Relaxed crystal structures

Tl4Au6Se5 (P31m), relaxed in r2SCAN+rVV10:
{"group": "P31m", "cell": {"a": 10.069, "c": 4.678}, "sites": [["Tl", "1a", 0, 0, 0], ["Tl", "3c", 0.417, 0, 0.4797], ["Au", "6d", 0.1753, 0.7332, 0.8735], ["Se", "2b", "1/3", "2/3", 0.1708], ["Se", "3c", 0.7669, 0, 0.5614]]}

Na4Au2Se (I4/mmm), relaxed in r2SCAN+rVV10:
{"group": "I4/mmm", "cell": {"a": 4.684, "c": 14.518}, "sites": [["Se", "2a", 0, 0, 0], ["Na", "8g", 0, 0.5, 0.1185], ["Au", "4e", 0, 0, 0.2593]]}

K4Au2Se (I4/mmm), relaxed in r2SCAN+rVV10:
{"group": "I4/mmm", "cell": {"a": 5.376, "c": 15.804}, "sites": [["Se", "2a", 0, 0, 0], ["K", "8g", 0, 0.5, 0.1229], ["Au", "4e", 0, 0, 0.2576]]}

K5AuSe2 (I4/mcm), relaxed in r2SCAN+rVV10:
{"group": "I4/mcm", "cell": {"a": 12.846, "c": 5.874}, "sites": [["Au", "4a", 0, 0, 0.25], ["K", "4b", 0, 0.5, 0.25], ["Se", "8h", 0.1553, 0.6553, 0], ["K", "16k", 0.0908, 0.2208, 0]]}

Cs5AuSe2 (I4/mcm), relaxed in r2SCAN+rVV10:
{"group": "I4/mcm", "cell": {"a": 13.763, "c": 6.817}, "sites": [["Au", "4a", 0, 0, 0.25], ["Cs", "4b", 0, 0.5, 0.25], ["Se", "8h", 0.1569, 0.6569, 0], ["Cs", "16k", 0.0871, 0.217, 0]]}

Rb5AuSe2 (I4/mcm), relaxed in r2SCAN+rVV10:
{"group": "I4/mcm", "cell": {"a": 13.237, "c": 6.426}, "sites": [["Au", "4a", 0, 0, 0.25], ["Rb", "4b", 0, 0.5, 0.25], ["Se", "8h", 0.1561, 0.6561, 0], ["Rb", "16k", 0.0889, 0.2185, 0]]}

Ba3Au2Se2 (I213), relaxed in r2SCAN:
{"group": "I2_13", "cell": {"a": 9.732}, "sites": [["Ba", "12b", 0.4019, 0, 0.25], ["Au", "8a", 0.0907, 0.0907, 0.0907], ["Se", "8a", 0.3153, 0.3153, 0.3153]]}

Ba3Au2Se2 (P-3m1), relaxed in r2SCAN:
{"group": "P-3m1", "cell": {"a": 4.607, "c": 13.219}, "sites": [["Ba", "1a", 0, 0, 0], ["Se", "2d", "1/3", "2/3", 0.1479], ["Ba", "2d", "1/3", "2/3", 0.7025], ["Au", "2d", "1/3", "2/3", 0.4516]]}

Ca3Au2Se2 (P-3m1), relaxed in r2SCAN:
{"group": "P-3m1", "cell": {"a": 4.148, "c": 12.231}, "sites": [["Ca", "1a", 0, 0, 0], ["Se", "2d", "1/3", "2/3", 0.1415], ["Ca", "2d", "1/3", "2/3", 0.7126], ["Au", "2d", "1/3", "2/3", 0.4405]]}

Sr8Au2Se7 (R-3m), relaxed in r2SCAN+rVV10:
{"group": "R-3m", "cell": {"a": 4.391, "c": 92.024}, "sites": [["Se", "3a", 0, 0, 0], ["Sr", "6c", 0, 0, 0.3137], ["Se", "6c", 0, 0, 0.3727], ["Sr", "6c", 0, 0, 0.059], ["Se", "6c", 0, 0, 0.2546], ["Sr", "6c", 0, 0, 0.4317], ["Se", "6c", 0, 0, 0.1181], ["Sr", "6c", 0, 0, 0.195], ["Au", "6c", 0, 0, 0.1596]]}

Sr8Au2Se7 (R-3m), no spin, relaxed in r2SCAN+rVV10:
{"group": "R-3m", "cell": {"a": 4.453, "c": 88.799}, "sites": [["Se", "3a", 0, 0, 0], ["Sr", "6c", 0, 0, 0.3535], ["Se", "6c", 0, 0, 0.707], ["Sr", "6c", 0, 0, 0.0605], ["Se", "6c", 0, 0, 0.414], ["Sr", "6c", 0, 0, 0.7675], ["Se", "6c", 0, 0, 0.121], ["Sr", "6c", 0, 0, 0.4746], ["Au", "6c", 0, 0, 0.171]]}

Ca4Au2Se3 (P-3m1), relaxed in r2SCAN:
{"group": "P-3m1", "cell": {"a": 4.227, "c": 15.041}, "sites": [["Se", "1a", 0, 0, 0], ["Ca", "2d", "1/3", "2/3", 0.1132], ["Se", "2d", "1/3", "2/3", 0.7736], ["Ca", "2c", 0, 0, 0.3398], ["Au", "2d", "1/3", "2/3", 0.4587]]}
